Relaxed structures: amorphous In31Zn27Sn26Al16 oxide

A learned potential made each cell by melting and quenching, and DFT then relaxed it at 0 K.

A cell of the glass, with its volume free (Al6In12O58Sn10Zn11), relaxed in r2SCAN+rVV10:
97
Lattice="10.6627 0 0 0 10.6627 0 0 0 10.6627" pbc="T T T"
O 2.388 9.74 0.111
In 0.739 0.292 0.195
Al 8.286 10.057 0.228
O 6.565 10.423 0.26
O 1.938 4.923 0.355
O 4.474 0.931 0.454
O 10.02 9.377 0.454
Sn 4.491 2.879 0.568
O 9.705 3.681 0.579
O 7.396 5.444 0.732
In 3.803 6.198 0.661
Zn 9.349 5.554 0.887
O 5.475 7.414 1.001
O 6.624 2.555 1.084
Sn 1.04 3.272 1.12
O 7.874 8.515 1.352
O 4.726 4.574 1.561
Al 5.953 0.677 1.729
Sn 8.705 2.189 1.668
O 2.825 2.568 1.654
O 10.568 6.75 1.666
Zn 3.235 9.103 1.691
O 0.079 1.543 1.983
Zn 6.572 4.346 2.173
O 2.827 7.194 2.189
Zn 9.655 8.337 2.255
O 7.72 0.586 2.426
O 4.99 9.917 2.524
In 6.274 8.171 2.814
O 1.084 4.272 2.949
O 8.354 3.701 2.982
Sn 1.287 6.245 2.959
O 2.409 10.192 3.017
O 5.092 1.692 3.071
Zn 2.859 3.344 3.473
O 8.379 6.803 3.503
Al 3.877 0.398 3.594
O 9.897 9.43 3.814
In 0.804 0.357 3.959
O 6.254 4.625 4.235
O 5.021 7.31 4.275
In 8.228 0.099 4.41
O 2.659 1.662 4.372
Sn 8.274 5.081 4.466
O 7.07 9.093 4.516
O 9.789 1.475 4.563
Zn 5.776 2.619 4.595
O 3.476 4.721 4.632
O 0.551 6.932 4.647
Al 4.954 5.7 4.855
In 8.915 8.014 5.307
O 4.389 10.635 5.272
Zn 5.197 8.924 5.456
O 7.364 2.132 5.707
O 9.575 4.108 5.679
Al 9.097 2.422 5.834
O 1.438 10.556 6.03
O 7.907 6.221 6.094
O 4.667 2.774 6.281
Sn 3.069 1.101 6.359
Al 3.414 4.227 6.403
O 8.832 9.942 6.378
In 1.409 7.282 6.464
O 4.772 5.509 6.638
Zn 0.583 3.792 6.75
O 2.254 2.885 6.868
Zn 10.488 0.097 7.046
O 2.012 5.328 6.952
O 3.203 8.099 7.04
O 6.085 8.353 7.039
O 10.05 7.532 7.218
O 9.92 1.961 7.308
In 6.26 2.566 7.614
Zn 7.37 9.669 7.584
In 8.734 5.661 7.885
Sn 4.854 7.096 7.961
O 3.527 0.391 8.228
O 6.452 0.616 8.196
O 7.84 3.71 8.486
O 10.489 4.554 8.452
O 0.437 10.039 8.746
In 2.528 9.209 8.77
O 6.556 6.303 8.898
In 1.683 5.423 9.056
O 1.274 7.466 9.101
In 9.679 2.686 9.239
Sn 10.126 8.319 9.236
O 3.732 6.034 9.272
O 8.116 9.011 9.344
O 5.116 3.327 9.373
O 4.619 8.686 9.375
Sn 5.123 10.608 9.502
O 9.105 6.644 9.811
Zn 6.622 4.459 9.879
O 0.979 2.207 10.031
Sn 7.149 7.334 10.519
O 8.948 1.093 10.563

A cell of the glass, with its volume free (Al6In12O57Sn10Zn10), relaxed in r2SCAN+rVV10:
95
Lattice="10.4869 0 0 0 10.4869 0 0 0 10.4869" pbc="T T T"
Sn 2.821 1.506 0.065
O 9.811 9.356 0.066
In 6.025 9.698 0.291
O 4 3.066 0.387
O 2.518 7.413 0.525
O 7.121 3.785 0.595
O 6.622 1.16 0.7
Sn 1.223 5.857 0.75
In 8.883 7.693 0.821
Al 6.314 5.339 1.035
O 4.233 0.039 1.189
Zn 10.367 0.326 1.251
In 9.027 3.051 1.432
O 0.247 4.251 1.527
O 1.531 1.651 1.688
O 7.407 6.523 1.701
In 5.472 2.593 1.759
In 3.093 8.932 1.84
O 2.666 5.114 1.981
O 7.34 9.159 2.138
O 10.446 6.936 2.163
O 1.064 9.57 2.446
O 4.932 7.625 2.471
O 5.548 4.794 2.616
O 9.249 1.228 2.716
Al 6.644 7.68 2.886
In 2.066 3.4 2.993
O 3.832 2.245 3.136
O 8.496 3.938 3.199
Zn 9.966 5.263 3.223
Sn 3.892 6.03 3.261
O 6.495 1.702 3.373
Zn 1.662 0.631 3.498
O 2.504 7.543 3.489
Sn 7.862 0.037 3.615
Sn 0.555 8.12 3.77
O 3.369 10.152 3.963
Sn 4.846 0.965 4.249
In 6.972 4.801 4.25
O 9.237 9.028 4.243
O 0.51 3.866 4.3
O 7.234 6.875 4.348
O 3.325 4.51 4.494
O 6.106 9.791 4.544
In 9.468 2.415 4.699
O 10.256 6.501 4.822
O 0.69 1.245 4.981
O 4.489 6.745 5.148
In 3.583 8.594 5.301
O 8.137 0.924 5.444
O 1.418 8.717 5.608
O 8.593 4.205 5.728
In 8.659 7.603 5.727
Zn 0.3 4.876 5.936
O 5.883 4.432 5.992
O 5.059 1.491 6.172
Sn 3.96 5.134 6.3
Zn 0.807 0.016 6.413
In 6.553 10.404 6.62
O 2.018 5.491 6.819
Zn 1.285 7.289 6.955
O 4.738 9.102 6.987
O 2.622 0.469 7.066
O 7.467 8.539 7.103
Sn 7.381 3.97 7.284
Al 3.792 1.781 7.392
O 9.904 7.324 7.482
O 3.382 3.508 7.553
O 0.022 4.531 7.939
O 8.559 2.529 8.033
O 4.51 6.149 8.014
O 10.26 10.354 8.036
O 7.786 5.704 8.231
Al 1.771 4.197 8.323
In 6.215 7.351 8.354
Al 9.556 5.92 8.479
O 2.287 8.007 8.453
Sn 3.47 9.682 8.474
O 6.032 3.184 8.552
O 6.98 0.185 8.673
Zn 10.339 1.75 8.729
Zn 8.61 9.461 8.685
O 4.241 1.054 8.97
O 1.556 2.576 9.187
Zn 0.743 9.019 9.309
Zn 4.578 4.209 9.4
Sn 7.342 1.962 9.548
O 2.384 5.319 9.575
Al 3.566 6.817 9.608
O 4.654 8.416 9.616
O 7.385 8.257 9.875
O 2.14 10.193 10.011
O 10.056 6.346 10.096
O 9.267 1.692 10.41
O 5.07 5.85 10.418

A cell of the glass, with its volume free (Al7In13O61Sn10Zn11), relaxed in r2SCAN+rVV10:
102
Lattice="10.8811 0 0 0 10.8811 0 0 0 10.8811" pbc="T T T"
O 5.794 5.754 0.128
O 1.183 6.226 0.074
O 1.499 10.723 0.134
O 10.358 3.933 0.368
O 6.683 8.551 0.418
O 3.173 7.87 0.504
Al 6.251 1.983 0.587
O 9.112 6.947 0.729
O 4.615 2.553 0.75
O 1.939 2.789 0.874
O 6.731 0.352 0.959
O 7.45 3.131 1.191
O 0.562 8.308 1.339
O 3.341 5.44 1.702
Al 1.958 6.942 1.681
Zn 5.301 5.928 2.019
In 0.749 10.351 2.021
Sn 3.409 3.435 2.127
In 0.023 3.13 2.182
In 6.313 9.536 2.194
O 10.304 1.066 2.469
In 9.928 7.445 2.718
O 0.718 6.091 2.882
O 5.613 7.61 2.915
Sn 7.392 3.35 3.128
O 2.599 7.865 3.148
O 5.641 4.377 3.202
O 9.29 3.957 3.283
O 8.081 9.827 3.307
Al 8.945 0.514 3.424
O 7.401 1.433 3.539
O 3.838 1.992 3.461
O 1.711 3.594 3.49
O 2.202 10.535 3.502
O 10.685 9.204 3.683
O 8.52 6.508 3.856
O 5.216 10.283 3.899
Al 3.72 0.33 4.011
Sn 4.235 7.557 4.34
O 3.517 5.688 4.626
Sn 1.554 8.849 4.637
Sn 1.443 5.338 4.668
Al 9.027 5.05 4.808
Zn 2.681 2.683 5.039
O 7.537 3.904 5.137
In 6.976 10.663 5.084
O 9.203 0.796 5.188
Zn 7.658 7.489 5.27
In 5.568 4.821 5.403
O 10.582 4.637 5.484
O 0.959 7.123 5.612
O 3.355 8.763 5.615
O 5.721 6.931 5.674
O 3.354 0.716 5.762
O 4.356 3.313 5.989
Al 10.45 0.24 6.247
O 7.598 9.095 6.226
O 0.933 9.961 6.185
Zn 8.266 2.435 6.323
O 2.011 4.086 6.296
O 8.425 5.98 6.319
O 0.768 1.528 6.504
O 6.718 1.246 6.568
Zn 4.844 1.602 6.604
Al 2.043 0.312 6.867
Zn 0.372 3.357 7.153
O 3.139 6.2 7.745
In 1.247 6.988 7.658
In 5.107 7.084 7.73
O 9.228 3.31 7.787
Sn 3.466 4.111 7.793
O 5.478 4.946 7.754
O 9.749 10.661 7.751
Sn 9.216 5.406 7.976
In 8.432 9.059 8.146
O 4.454 2.14 8.45
O 0.319 5.159 8.361
Zn 6.356 1.192 8.535
O 9.793 7.327 8.532
O 2.166 0.065 8.586
O 7.002 7.52 8.711
O 1.868 2.906 8.786
O 4.329 8.605 8.874
O 7.133 10.453 9.07
O 1.214 8.458 9.162
In 0.07 0.059 9.438
Zn 5.742 4.239 9.626
O 8.092 5.105 9.611
O 6.74 2.541 9.809
O 3.633 4.525 9.818
Zn 5.681 9.552 9.934
Sn 2.829 9.362 10.032
In 3.139 1.651 10.107
In 8.774 3.135 10.226
In 1.262 4.29 10.237
O 9.594 9.396 10.217
O 9.551 1.25 10.37
Sn 10.659 7.661 10.443
Zn 3.753 6.258 10.57
Sn 7.402 6.838 10.558
O 4.196 10.734 10.584
Zn 8.244 10.736 10.752

A cell of the glass, with its volume free (Al6In12O60Sn11Zn11), relaxed in r2SCAN+rVV10:
100
Lattice="10.7239 0 0 0 10.7239 0 0 0 10.7239" pbc="T T T"
In 3.206 1.811 0.126
Zn 0.946 4.066 0.213
O 4.476 5.493 0.162
Sn 6.133 0.11 0.376
O 7.933 4.117 0.554
In 5.104 7.393 0.581
O 2.876 3.748 0.668
In 1.125 8.037 0.694
In 8.905 8.988 0.838
O 5.377 1.88 1.055
O 0.043 9.787 1.125
Zn 0.345 0.942 1.292
O 3.076 8.207 1.336
O 10.392 4.7 1.531
O 9.358 1.869 1.723
O 8.73 7.001 1.732
O 5.232 9.562 1.66
Zn 3.353 10.057 1.703
Al 9.004 3.573 1.827
Al 4.006 4.59 1.769
O 2.325 0.884 1.964
O 7.609 10.17 2.031
O 5.722 4.306 2.204
O 6.044 7.21 2.457
O 3.246 5.801 2.727
O 0.746 7.306 2.789
Zn 5.413 2.506 2.945
Sn 9.933 6.087 3.059
Zn 2.928 7.609 3.208
O 3.581 3.463 3.331
O 8.502 4.578 3.278
In 8.55 0.867 3.381
Sn 6.276 8.981 3.386
Zn 2.904 1.727 3.647
In 6.457 5.528 3.646
O 4.623 0.814 4.119
O 7.022 2.263 4.105
O 10.015 2.415 4.287
Al 3.093 4.979 4.327
O 4.477 8.721 4.308
O 9.687 10.21 4.277
O 7.426 7.754 4.725
O 6.972 10.383 4.676
O 1.677 9.598 4.856
O 9.739 6.487 5.024
O 2.64 6.746 4.996
O 4.784 5.379 5.071
O 1.609 4.409 5.157
In 8.423 3.361 5.27
Zn 3.443 10.19 5.312
In 0.831 7.584 5.365
O 2.361 1.612 5.529
Al 0.225 10.367 5.467
Sn 5.952 1.171 5.641
Zn 8.4 9.359 5.635
Sn 0.665 2.769 5.701
O 7.357 5.07 5.702
In 4.468 7.337 5.894
Al 8.101 6.674 6.018
O 4.935 2.858 6.355
O 10.288 8.999 6.395
O 0.001 0.989 6.594
O 7.618 1.661 6.706
O 9.874 3.884 6.721
O 4.516 0.277 6.977
O 6.19 6.967 7.015
In 5.614 4.753 7.097
O 3.287 8.534 7.103
Sn 3.374 2.041 7.339
O 0.904 6.834 7.372
O 7.371 9.685 7.386
O 1.462 2.955 7.699
O 8.635 7.213 7.671
In 0.564 4.915 7.939
O 3.875 5.477 8.071
Zn 8.566 3.698 8.347
Zn 2.637 6.954 8.334
O 2.306 0.538 8.36
Sn 8.108 0.522 8.423
In 10.458 8.307 8.362
Sn 0.41 1.249 8.628
Sn 6.916 8.062 8.555
O 6.79 4.19 8.687
Sn 3.534 9.665 8.706
O 9.322 2.042 8.931
O 9.96 10.294 8.924
O 3.89 2.934 9.116
O 9.814 4.814 9.414
O 5.043 8.419 9.378
O 1.917 8.524 9.429
O 6.707 1.327 9.609
O 1.799 5.307 9.626
Al 3.485 4.657 9.659
O 7.508 9.604 10.067
O 7.092 6.926 10.213
O 10.051 7.519 10.302
O 4.107 10.712 10.34
O 1.017 1.995 10.444
Zn 6.431 3.207 10.36
Sn 8.723 5.881 10.677

A cell of the glass, with its volume free (Al7In13O61Sn10Zn11), relaxed in r2SCAN+rVV10:
102
Lattice="10.7621 0 0 0 10.7621 0 0 0 10.7621" pbc="T T T"
O 8.865 5.844 0.012
O 9.516 1.612 0.1
O 4.191 6.905 0.227
O 6.927 7.826 0.504
Zn 3.629 1.362 0.63
O 7.383 3.424 0.626
Zn 3.074 4.077 0.713
Al 7.378 5.21 0.703
Sn 10.602 5.217 0.73
O 1.913 2.448 0.793
Sn 0.409 9.472 0.906
O 9.198 9.187 1.041
O 4.729 3.034 1.142
O 1.867 5.569 1.102
O 2.063 8.342 1.449
Sn 7.102 9.675 1.361
Sn 8.626 2.246 1.753
O 7.127 0.783 2.029
O 10.043 3.79 2.012
In 5.337 7.131 1.967
O 5.146 9.247 1.967
O 6.873 5.747 2.341
O 10.424 6.494 2.315
O 1.228 10.543 2.372
O 3.635 0.995 2.519
Zn 3.311 9.813 2.473
In 1.472 1.793 2.754
In 5.529 2.02 2.906
O 9.99 1.398 3.101
In 1.598 6.988 3.05
O 7.445 8.834 3.269
O 7.605 2.866 3.381
O 3.77 6.831 3.372
O 1.829 3.583 3.663
In 9.023 7.447 3.664
O 0.084 8.586 3.986
Zn 10.227 10.459 3.982
O 5.055 3.69 4.08
In 10.638 4.356 4.062
In 6.948 4.63 4.292
O 3.238 9.395 4.447
O 5.688 0.607 4.56
O 8.919 5.537 4.606
Al 6.837 9.951 4.561
Zn 8.689 1.899 4.804
O 0.999 6.01 4.779
O 8.339 10.736 5.026
Sn 4.426 7.592 5.107
In 3.353 3.567 5.19
O 6.06 6.376 5.159
O 2.736 1.559 5.487
O 10.339 2.844 5.535
Sn 4.083 0.06 5.677
In 1.44 9.049 5.714
O 5.674 9.072 5.67
O 8.453 7.997 5.848
O 0.127 10.642 5.939
O 7.641 3.181 6.001
O 2.83 7.414 6.158
Zn 0.874 1.626 6.47
Al 1.575 6.193 6.476
Zn 9.727 6.523 6.48
Zn 9.047 9.808 6.602
O 2.641 4.775 6.725
Zn 6.391 2.088 6.821
Sn 7.013 6.939 6.885
O 4.792 3.363 7.006
O 0.497 7.635 7.013
O 2.819 10.065 7.102
In 9.276 3.677 7.231
O 0.204 5.037 7.221
O 4.984 0.746 7.39
O 8.306 5.541 7.465
O 5.139 6.746 7.645
O 7.552 0.601 7.841
Zn 4.181 5.145 7.994
O 1.85 2.665 8.143
O 10.04 1.909 8.222
Sn 3.88 2.254 8.409
Al 1.423 4.455 8.377
O 9.515 9.42 8.47
O 7.367 7.929 8.568
Zn 0.593 8.792 8.622
Al 3.412 9.958 8.763
Al 6.159 0.213 8.931
O 2.28 5.946 8.855
O 5.064 9.57 9.171
Sn 9.023 0.455 9.278
O 2.385 8.739 9.393
O 5.714 1.929 9.496
O 3.169 0.761 9.615
O 3.963 3.887 9.619
In 5.589 7.495 9.584
In 0.706 2.008 9.939
O 0.395 4.169 9.853
O 0.427 10.616 10.018
In 8.795 7.842 10.055
O 6.146 5.235 10.218
O 7.348 10.472 10.232
O 0.21 7.649 10.395
Al 5.728 3.476 10.467
Sn 2.295 7.091 10.489

A cell of the glass, with its volume free (Al6In12O60Sn11Zn11), relaxed in r2SCAN+rVV10:
100
Lattice="10.8403 0 0 0 10.8403 0 0 0 10.8403" pbc="T T T"
O 5.317 6.293 0.014
Sn 10.503 6.749 0.096
Zn 9.357 0.849 0.18
In 2.893 5.373 0.156
Zn 1.058 9.99 0.367
Zn 9.89 3.763 0.724
Zn 6.971 5.502 0.722
O 8.531 6.939 0.862
O 8.775 9.969 0.877
O 0.336 0.792 1.176
Sn 1.838 2.325 1.165
O 0.414 8.307 1.273
O 3.227 7.043 1.377
O 6.705 8.635 1.406
O 2.657 9.913 1.452
O 5.305 0.357 1.679
O 8.163 4.326 1.715
O 10.645 5.552 1.74
Sn 5.081 7.609 1.685
O 2.674 4.137 1.752
O 8.125 1.526 2.001
O 0.165 3.036 2.319
In 7.212 10.498 2.348
Zn 9.884 9.062 2.353
O 6.054 6.081 2.545
Al 3.781 10.759 2.511
O 2.899 1.528 2.674
In 2.119 8.24 2.654
In 8.9 6.093 2.909
O 4.355 8.901 3.149
Sn 7.686 3.037 3.166
In 1.186 4.709 3.193
In 10.458 1.29 3.292
O 9.364 10.454 3.544
O 1.83 6.552 3.881
O 9.646 7.739 3.935
O 5.865 3.095 3.962
O 6.937 9.489 4.15
O 3.591 0.031 4.404
Al 2.757 1.842 4.422
O 7.785 4.938 4.372
In 5.674 5.339 4.381
O 9.132 2.613 4.499
O 1.214 8.999 4.469
O 2.104 3.506 4.573
O 1.169 0.984 4.781
O 10.427 5.303 4.918
Zn 8.748 9.399 4.97
Sn 5.216 9.571 5.099
Sn 0.442 7.171 5.221
O 5.585 7.237 5.332
Al 2.215 10.101 5.399
O 6.187 0.638 5.778
O 3.713 2.123 5.948
Sn 5.637 2.554 5.947
Sn 8.951 4.163 5.917
O 4.871 4.537 6.137
O 3.552 8.964 6.116
Zn 3.847 6.977 6.271
In 2.757 4.079 6.443
O 2.176 6.093 6.584
In 0.361 1.52 6.709
O 8.615 8.643 6.665
O 9.565 0.227 6.941
O 7.376 2.995 6.855
In 7.017 7.372 6.918
O 1.607 10.641 6.951
O 8.337 5.68 7.14
O 0.325 7.954 7.085
O 6.028 9.311 7.1
O 10.092 3.237 7.219
In 7.37 0.235 7.496
O 1.711 2.85 7.758
O 4.981 6.877 8.012
Sn 9.975 9.364 8.067
Zn 1.589 6.963 8.24
Sn 4.633 8.883 8.486
Al 2.161 10.143 8.509
O 2.707 8.464 8.785
O 3.79 10.756 8.758
Al 8.265 5.705 8.903
O 6.287 1.411 8.956
Zn 10.711 3.539 9.008
Zn 7.541 2.836 9.066
O 7.357 7.209 9.086
O 8.345 10.143 9.102
Al 5.304 5.592 9.229
Zn 2.838 2.854 9.261
O 3.852 4.581 9.261
O 0.617 10.284 9.333
O 6.871 4.673 9.411
O 9.761 8.056 9.616
O 9.664 5.177 9.795
O 1.351 6.301 9.989
O 5.76 9.367 10.036
O 9.193 2.501 10.091
In 5.013 0.57 10.407
O 1.123 3.44 10.464
Sn 7.784 8.663 10.458
O 3.314 1.763 10.717
